Relaxed structures: amorphous Hf68La16Sr16 oxide

A learned potential made each cell by melting and quenching, and DFT then relaxed it at 0 K.

A cell of the glass, with its volume free (Hf25La6O65Sr6), relaxed in r2SCAN+rVV10:
102
Lattice="11.472 0 0 0 11.472 0 0 0 11.472" pbc="T T T"
O 4.155 6.774 0.054
O 11.133 11.242 0.065
Hf 9.349 1.049 0.152
O 11.034 2.392 0.223
O 6.393 5.121 0.182
La 8.516 8.146 0.287
O 0.245 6.043 0.518
O 4.792 10.32 0.624
O 4.275 3.443 0.694
Hf 2.092 6.923 0.65
Hf 1.173 0.986 0.923
O 3.148 1.321 1.038
Hf 5.194 8.434 0.999
Hf 0.526 4.201 1.128
Hf 0.151 9.482 1.147
Sr 8.229 4.189 1.336
Hf 4.828 5.322 1.288
O 2.452 5.11 1.724
O 9.056 0.799 2.036
O 8.403 6.682 2.018
O 6.927 9.092 2.014
O 3.405 8.226 2.066
O 9.855 9.37 2.068
O 0.893 7.871 2.196
O 1.261 2.532 2.264
O 5.623 6.855 2.349
O 1.135 10.913 2.254
O 10.486 4.268 2.385
Hf 3.303 2.925 2.511
Sr 4.192 10.944 2.89
Hf 8.315 10.54 3.036
O 4.793 4.354 3.104
Sr 10.432 6.547 3.262
O 7.643 3.079 3.434
O 6.707 0.199 3.496
Hf 7.204 7.296 3.548
O 4.411 1.701 3.576
Hf 2.335 7.951 3.735
Sr 9.889 2.384 3.926
Hf 6.304 2.02 4.286
O 8.104 8.91 4.346
O 2.682 3.64 4.386
O 8.306 5.901 4.521
O 9.597 11.3 4.487
O 0.551 7.822 4.71
O 2.869 9.552 4.686
La 0.282 10.501 4.77
Hf 4.214 4.993 4.925
O 3.172 6.707 5.002
O 5.82 6.451 5.086
O 0.051 3.304 5.608
O 1.446 0.747 5.731
O 5.714 3.826 5.733
O 5.818 10.125 5.907
Hf 1.922 2.632 5.995
O 6.903 1.428 6.106
Hf 7.296 5.214 6.06
Sr 8.375 10.251 6.321
O 8.798 3.851 6.525
La 4.371 8.435 6.511
O 10.805 9.334 6.52
O 9.998 6.376 6.61
O 4.014 1.598 6.688
Hf 0.256 7.56 6.662
O 3.318 4.306 6.765
Hf 5.53 0.195 7.05
Hf 10.691 4.479 6.964
O 0.979 5.556 7.159
O 7.329 6.703 7.426
O 1.998 7.997 7.715
Hf 4.739 3.236 7.775
O 1.46 2.537 8.014
O 4.378 6.638 7.971
Sr 2.344 0.106 8.166
O 6.5 4.062 8.237
Hf 2.661 5.748 8.313
Hf 9.032 7.332 8.312
O 4.499 10.365 8.272
O 7.065 0.249 8.364
La 8.191 2.417 8.501
O 8.827 9.286 8.61
O 11.016 7.381 8.673
O 10.4 3.742 8.782
O 0.573 10.189 8.944
O 10.212 1.012 9.348
O 4.614 1.757 9.295
O 3.783 4.253 9.317
Hf 0.261 2.49 9.626
La 6.059 6.113 9.611
Hf 1.013 8.335 9.573
Hf 10.181 10.428 9.636
O 2.013 6.564 10.028
O 8.44 6.554 9.968
La 6.035 10.762 10.23
O 1.779 1.146 10.359
Hf 3.344 2.592 10.641
O 6.283 8.399 10.741
O 1.551 3.664 10.767
O 10.687 8.809 10.836
O 8.137 2.395 10.879
O 8.51 10.785 10.942
O 1.75 8.846 11.386

A cell of the glass, with its volume free (Hf25La6O65Sr6), relaxed in r2SCAN+rVV10:
102
Lattice="11.223 0 0 0 11.223 0 0 0 11.223" pbc="T T T"
O 5.516 6.458 0.296
O 10.806 9.048 0.339
O 2.057 10.184 0.313
Hf 2.781 1.074 0.498
Hf 7.599 3.104 0.453
O 0.475 6.39 0.629
Hf 10.968 2.242 0.774
O 3.329 5.136 1.207
O 5.909 3.337 1.339
Hf 1.2 8.403 1.299
O 6.628 11.052 1.278
O 1.745 2.694 1.433
O 4.884 8.925 1.368
O 0.079 0.385 1.472
O 10.93 4.117 1.48
O 8.531 4.724 1.502
Hf 4.151 7.049 1.72
O 9.016 2.17 1.76
Sr 8.929 10.822 1.863
Hf 1.564 4.828 2.103
Sr 7.57 6.868 2.126
O 3.55 0.781 2.288
O 2.176 7.028 2.603
O 5.414 6.155 2.989
Hf 9.53 3.82 3.147
O 1.309 9.442 3.061
La 5.231 10.526 3.158
Sr 4.72 3.754 3.282
O 9.389 8.413 3.342
La 1.472 0.639 3.615
O 11.209 5.187 3.639
O 10.972 2.356 3.715
O 4.249 8.309 3.728
O 2.411 4.213 3.789
O 7.56 0.017 3.966
O 8.656 5.498 4.088
Hf 10.116 6.832 4.269
Hf 2.366 8.458 4.493
O 8.576 2.784 4.688
O 3.335 10.495 4.756
Hf 5.222 6.931 4.923
O 0.77 7.124 5.027
O 10.907 0.052 5.188
O 5.018 2.051 5.158
O 6.875 8.05 5.208
Hf 7.09 1.455 5.407
Hf 1.472 5.032 5.378
O 5.718 4.997 5.395
O 3.139 6.604 5.397
La 8.76 9.733 5.36
Hf 10.273 1.983 5.629
O 0.102 3.693 6.089
O 5.944 11.028 6.094
O 9.724 7.213 6.175
Hf 3.958 0.467 6.31
O 2.01 1.013 6.308
O 1.519 9.218 6.258
O 8.618 0.707 6.425
O 3.089 4.253 6.572
Sr 7.846 5.598 6.605
Hf 5.114 3.612 6.772
O 4.894 7.376 6.928
O 6.993 2.882 6.973
Hf 0.325 7.76 7.068
Hf 0.604 10.943 7.092
O 1.271 5.934 7.3
O 10.283 9.532 7.36
O 10.862 1.422 7.604
Hf 3.445 6.128 7.567
La 6.018 9.158 7.587
O 4.352 1.966 7.775
O 3.981 10.563 8.042
O 5.202 5.03 8.204
Sr 1.424 3.128 8.303
O 7.567 7.469 8.391
O 2.487 7.767 8.518
Sr 8.592 1.503 8.773
O 11.099 7.477 9.025
O 1.279 10.294 8.974
O 6.628 10.784 9.321
Hf 5.126 1.019 9.37
O 2.876 5.208 9.373
La 9.293 8.783 9.583
O 4.996 8.526 9.685
Hf 3.125 9.331 9.694
O 0.222 4.77 9.77
Hf 1.391 6.43 9.891
O 6.568 2.156 10.12
Hf 6.969 6.669 10.135
O 7.261 4.702 10.319
O 9.563 11.12 10.336
O 3.745 2.191 10.42
O 0.977 1.485 10.489
O 9.58 3.074 10.622
La 4.719 4.309 10.637
O 8.932 6.666 10.701
Hf 0.254 10.807 10.671
O 4.222 10.964 10.685
Hf 10.018 5.088 11.1
O 2.598 7.761 11.141
Hf 5.995 9.805 11.136
O 7.454 8.467 11.206

A cell of the glass, with its volume free (Hf25La6O65Sr6), relaxed in r2SCAN+rVV10:
102
Lattice="11.2575 0 0 0 11.2575 0 0 0 11.2575" pbc="T T T"
Hf 4.8 10.214 0.073
O 2.735 2.363 0.349
Hf 9.443 10.315 0.487
Hf 3.627 7.263 0.741
O 8.115 3.868 0.868
Hf 1.518 9.888 0.899
O 5.081 0.795 1.091
O 8.184 0.409 1.219
O 10.708 2.849 1.155
Hf 7.449 7.875 1.27
O 6.273 9.496 1.297
Hf 6.421 4.941 1.369
O 11.155 6.36 1.463
O 5.479 6.796 1.494
O 3.523 9.153 1.557
Hf 10.008 4.708 1.661
O 4.515 3.885 1.779
O 10.959 10.739 1.802
Hf 3.469 1.603 2.068
O 8.444 6.139 2.078
O 9.068 8.968 2.097
O 2.268 0.071 2.184
O 2.896 6.157 2.408
O 1.06 8.682 2.564
Sr 9.647 1.673 2.91
Hf 1.042 6.567 3.092
O 0.217 4.669 3.297
O 6.118 4.935 3.348
La 6.655 10.97 3.29
O 7.233 1.984 3.379
Hf 10.506 9.48 3.379
O 7.342 7.772 3.645
O 4.475 0.655 3.73
O 2.844 2.851 3.659
Hf 4.041 4.728 3.675
O 8.936 4.316 3.822
La 3.13 9.599 3.913
O 9.174 10.898 4.039
O 10.569 7.441 4.054
Hf 8.756 6.381 4.176
Hf 7.08 3.542 4.478
O 0.179 1.637 4.566
O 5.274 9.295 4.745
Hf 1.016 3.484 4.779
O 4.521 6.534 4.764
O 1.76 7.633 4.901
O 2.406 5.042 4.997
O 4.983 3.408 5.116
Hf 6.143 7.582 5.215
O 0.185 9.893 5.287
Hf 3.784 1.611 5.371
O 7.404 5.813 5.525
O 2.67 11.128 5.555
O 7.028 11.19 5.743
O 9.061 8.752 5.752
Hf 8.837 10.746 6.017
Hf 0.846 0.504 6.099
Hf 0.053 7.887 6.101
O 2.049 2.285 6.333
O 7.564 2.995 6.308
O 0.009 4.077 6.334
O 9.816 6.534 6.34
Hf 3.095 6.687 6.271
O 10.224 0.603 7.061
O 4.634 1.28 7.1
La 9.154 4.362 7.096
O 6.725 7.981 7.182
O 3.837 8.266 7.308
O 3.988 5.372 7.432
O 1.377 6.891 7.415
Sr 5.621 10.328 7.44
La 5.479 3.481 7.557
Hf 8.694 7.934 7.623
Sr 1.739 4.345 8.042
O 10.778 8.655 8.016
O 8.599 9.99 8.061
O 1.16 10.877 8.061
O 6.969 4.945 8.434
Hf 10.475 10.64 8.735
O 9.037 6.387 8.902
Sr 5.393 6.752 8.939
La 2.253 8.794 8.982
O 3.743 3.256 9.141
Sr 2.628 1.229 9.237
O 0.599 2.631 9.29
O 8.624 3.009 9.424
O 5.75 11.161 9.843
Hf 8.106 4.923 10.07
O 9.69 0.62 10.231
O 4.462 8.397 10.391
Hf 10.359 2.651 10.456
Sr 10.701 7.245 10.542
O 3.404 5.747 10.637
O 11.223 9.811 10.578
O 2.805 10.572 10.659
O 5.917 3.858 10.837
O 10.124 4.789 10.762
La 6.99 1.577 10.943
O 8.567 8.683 10.937
Hf 3.877 3.873 10.99
O 7.147 6.331 11.092
O 1.807 7.999 11.159

A cell of the glass, with its volume free (Hf25La6O65Sr6), relaxed in r2SCAN+rVV10:
102
Lattice="11.37 0 0 0 11.37 0 0 0 11.37" pbc="T T T"
O 4.21 5.131 0.043
O 5.716 11.055 0.204
O 9.736 7.153 0.83
O 9.082 4.342 0.874
O 10.77 2.246 0.982
O 6.602 5.89 1.126
Hf 1.883 8.876 1.33
O 6.891 1.843 1.375
Hf 3.402 3.462 1.423
O 1.916 6.817 1.548
O 2.478 1.753 1.596
Hf 6.906 3.845 1.591
O 3.83 9.21 1.698
O 8.962 9.605 1.772
O 0.5 10.289 1.876
La 7.178 11.059 2.206
O 5.12 3.808 2.583
Sr 8.156 7.197 2.6
La 10.354 3.698 2.81
O 2.553 4.594 2.947
Hf 10.336 9.916 3.143
La 1.727 0.679 3.34
O 7.913 3.638 3.274
O 1.806 8.56 3.464
O 11.319 5.629 3.603
Hf 1.805 6.471 3.577
O 5.412 11.28 3.589
O 6.913 8.898 3.816
O 8.981 11.281 3.878
O 0.004 2.021 4.046
Sr 4.477 8.926 3.985
O 10.119 8.236 4.156
O 3.394 2.414 4.32
Hf 4.107 4.465 4.394
O 3.653 6.468 4.442
O 8.743 5.695 4.556
O 11.32 10.844 4.84
Hf 4.784 1.181 4.871
Hf 7.587 4.184 5.228
O 5.835 5.124 5.243
O 3.197 11.102 5.185
Hf 10.022 1.129 5.296
Hf 10.427 6.468 5.276
O 6.42 2.296 5.517
O 1.054 6.881 5.571
La 7.961 9.473 5.617
O 9.321 3.07 5.671
La 1.277 9.17 5.866
O 3.356 4.395 6.256
O 3.628 8.665 6.388
O 8.433 0.328 6.497
O 9.406 7.677 6.563
Sr 2.13 2.271 6.737
O 4.558 1.095 6.927
O 6.066 10.414 6.853
O 11.015 1.627 6.984
La 4.182 6.396 7.025
O 7.928 5.122 7.247
O 10.944 5.098 7.153
Hf 3.928 10.499 7.153
Hf 6.642 1.208 7.333
O 6.447 7.782 7.623
Hf 10.006 3.298 7.708
O 2.04 10.724 7.765
O 8.115 2.5 8.026
Hf 8.307 7.068 8.094
O 0.935 8.216 8.064
Hf 0.472 6.337 8.518
Sr 9.554 0.159 8.682
O 8.423 9.161 8.739
Hf 6.461 9.491 8.79
O 2.651 2.519 8.941
O 5.725 2.605 8.864
O 2.448 5.873 8.924
Hf 7.176 4.165 8.95
O 6.759 0.143 9.072
O 5.33 5.226 9.067
O 4.358 9.822 9.062
O 10.015 7.05 9.227
O 10.671 2.239 9.432
Hf 1.551 9.618 9.446
O 9.271 4.23 9.456
Hf 3.963 3.639 9.743
O 7.623 6.118 9.895
O 0.014 10.629 9.885
O 0.283 5.558 10.425
O 6.238 8.501 10.601
Hf 6.366 1.424 10.743
O 8.443 0.916 10.817
Sr 1.289 1.514 10.784
O 7.217 3.401 10.846
Hf 5.695 6.461 10.828
O 3.878 7.543 10.85
O 1.192 8.095 10.838
Hf 9.664 5.803 10.871
Hf 9.434 2.617 10.977
Hf 2.288 6.089 11.032
Sr 9.8 9.139 10.961
O 2.559 10.309 11.105
O 2.211 3.958 11.221
Hf 4.463 9.557 11.191
O 4.593 2.482 11.268

A cell of the glass, with its volume free (Hf25La6O64Sr5), relaxed in r2SCAN+rVV10:
100
Lattice="11.1192 0 0 0 11.1192 0 0 0 11.1192" pbc="T T T"
O 10.484 0.391 0.09
Hf 10.969 4.85 0.144
Hf 8.987 1.827 0.248
O 2.173 10.878 0.185
Hf 3.797 0.916 0.603
O 2.477 2.446 0.678
O 3.041 8.131 0.697
Hf 6.838 9.881 0.847
O 10.405 3.147 0.958
Hf 6.027 3.9 0.981
O 8.262 8.425 1.003
Hf 4.336 6.621 1.148
O 10.982 8.836 1.095
O 1.588 5.156 1.205
Hf 1.301 7.308 1.31
O 5.442 2.058 1.413
O 9.683 5.952 1.365
O 5.018 10.541 1.442
Hf 0.606 10.663 1.371
O 4.1 4.634 1.595
O 8.476 1.914 2.238
O 5.602 7.337 2.53
O 6.878 4.752 2.565
Hf 9.453 7.876 2.573
O 3.531 1.016 2.753
O 2.812 6.85 2.826
O 7.192 10.66 2.784
O 10.84 0.551 2.907
O 1.56 9.545 2.948
La 2.558 3.121 3.01
Hf 5.576 0.829 3.078
O 0.156 7.116 3.136
Sr 3.923 9.191 3.091
La 9.325 3.914 3.223
Hf 8.784 0.556 3.707
O 9.678 9.609 3.653
O 8.263 6.989 3.922
O 0.544 3.612 4.037
Hf 6.453 6.101 4.017
O 6.863 1.739 4.307
Hf 0.421 10.379 4.357
Hf 1.717 7.275 4.469
O 4.471 3.291 4.736
O 5.007 10.762 4.666
O 1.675 0.921 4.765
O 9.588 2.15 4.77
O 7.331 4.642 5.17
O 3.16 8.479 5.216
O 4.849 6.194 5.393
O 0.492 8.677 5.534
Hf 0.392 2.319 5.558
O 8.29 11.06 5.647
O 1.959 5.77 5.659
Hf 6.351 3.015 5.791
O 10.858 0.107 6.109
Hf 3.538 4.507 6.137
Hf 6.428 10.523 6.101
La 3.404 0.727 6.411
Sr 9.06 7.414 6.411
O 6.901 8.584 6.363
O 2.208 2.977 6.484
O 5.595 1.213 6.818
Hf 4.05 7.673 6.833
O 10.049 5.275 6.995
O 7.839 2.505 7.105
Hf 9.224 0.801 7.345
O 5.12 3.834 7.337
O 10.554 2.475 7.369
Hf 0.688 9.603 7.402
O 4.812 9.612 7.411
O 3.477 5.739 7.755
O 2.325 8.2 7.817
O 2.048 10.967 8.045
Hf 9.035 3.963 8.052
O 10.801 8.093 8.138
O 7.429 10.772 8.086
La 0.951 6.134 8.275
O 5.453 7.184 8.344
Hf 6.608 8.848 8.5
O 10.441 10.766 8.481
O 7.232 4.863 8.676
Hf 5.189 5.253 8.931
O 8.224 7.844 8.899
La 6.365 1.77 9.136
O 9.025 1.999 9.28
Sr 0.771 1.532 9.42
O 9.778 4.916 9.673
Sr 3.472 9.445 9.695
O 1.259 4.078 9.783
O 4.523 0.641 9.908
Sr 9.819 9.213 10.102
O 4.756 3.569 10.185
O 3.6 6 10.32
O 5.94 8.976 10.408
La 8.067 6.287 10.602
O 0.538 6.798 10.615
Hf 2.895 4.228 10.914
O 7.632 0.256 11.028
O 7.593 3.344 11.06
O 5.932 5.791 11.115

A cell of the glass, with its volume free (Hf25La6O65Sr6), relaxed in r2SCAN+rVV10:
102
Lattice="11.298 0 0 0 11.298 0 0 0 11.298" pbc="T T T"
O 0.715 0.627 0.228
Hf 1.608 2.463 0.19
O 2.048 8.236 0.301
O 10.484 9.301 0.257
O 5.447 1.412 0.435
Sr 7.557 2.869 0.736
Hf 10.169 0.077 0.768
Sr 1.421 5.917 1.114
O 8.579 7.377 1.273
La 2.283 10.575 1.493
O 9.254 4.319 1.665
O 6.669 5.243 1.669
La 6.275 9.458 1.662
O 2.864 1.648 1.777
O 0.83 3.566 1.815
O 8.57 10.423 1.789
O 9.927 1.469 2.256
Hf 9.777 8.753 2.327
O 4.518 10.67 2.273
Hf 5.028 1.356 2.437
O 0.017 10.392 2.403
O 4.866 3.374 2.562
Hf 8.356 5.851 2.619
O 7.007 1.322 2.708
O 3.237 5.722 2.756
Hf 10.405 3.414 3.009
Hf 5.211 5.333 3.037
O 5.566 7.536 3.01
O 0.048 7.905 3.4
La 2.625 3.384 3.489
Hf 8.618 0.489 3.621
O 8.78 7.552 3.727
O 9.996 5.281 3.9
O 2.232 10.056 4.006
O 6.908 10.339 4.016
O 9.485 9.933 4.118
Sr 3.394 7.871 4.194
O 9.056 2.593 4.332
O 7.001 5.511 4.265
Hf 0.228 10.077 4.432
O 0.508 3.461 4.564
O 4.729 1.038 4.674
O 4.509 4.506 4.947
O 2.251 1.567 5.115
Hf 10.34 6.905 5.106
La 6.938 8.13 5.08
O 10.806 0.484 5.245
O 4.686 9.77 5.476
Hf 3.164 11.073 5.547
Hf 6.168 11.207 5.589
O 8.052 0.697 5.656
O 11.169 8.676 5.847
Hf 0.438 2.083 5.968
Hf 6.16 4.948 6.01
Hf 8.437 2.656 6.231
O 5.32 6.835 6.194
O 8.784 7.328 6.306
O 6.362 2.88 6.417
O 2.591 7.387 6.378
O 1.513 10.425 6.65
Sr 3.904 2.707 6.794
O 11.208 6.16 6.864
O 8.009 4.587 7.006
O 6.962 9.821 6.963
O 10.264 2.959 7.147
Sr 9.466 10.294 7.136
Hf 1.207 8.473 7.39
O 3.629 0.357 7.544
O 1.58 2.303 7.595
Hf 3.942 6.661 7.704
O 5.589 5.057 8.028
O 3.126 4.746 8.091
O 8.095 1.861 8.16
La 9.273 6.38 8.329
O 4.47 8.567 8.324
Hf 1.746 0.411 8.535
O 10.984 0.565 8.478
O 10.726 8.486 8.496
Hf 6.952 3.528 8.646
La 0.946 4.804 8.66
Hf 6.312 9.228 8.811
O 2.089 7.255 8.904
O 5.054 2.554 8.986
O 7.713 7.88 9.099
Hf 9.876 2.183 9.211
O 1.701 9.669 9.188
O 6.307 11.05 9.474
O 8.733 3.984 9.561
Hf 4.283 4.413 9.817
O 4.303 6.423 9.949
Hf 4.72 0.78 10.041
O 2.708 1.494 9.989
O 0.19 3.082 10.118
Hf 3.525 8.494 10.185
O 11.214 6.389 10.331
Hf 0.348 8.312 10.28
O 6.191 4.229 10.454
O 9.149 1.212 10.797
O 5.545 8.597 10.828
O 3.703 10.434 10.751
O 2.64 4.195 10.946
Sr 6.802 6.516 10.933
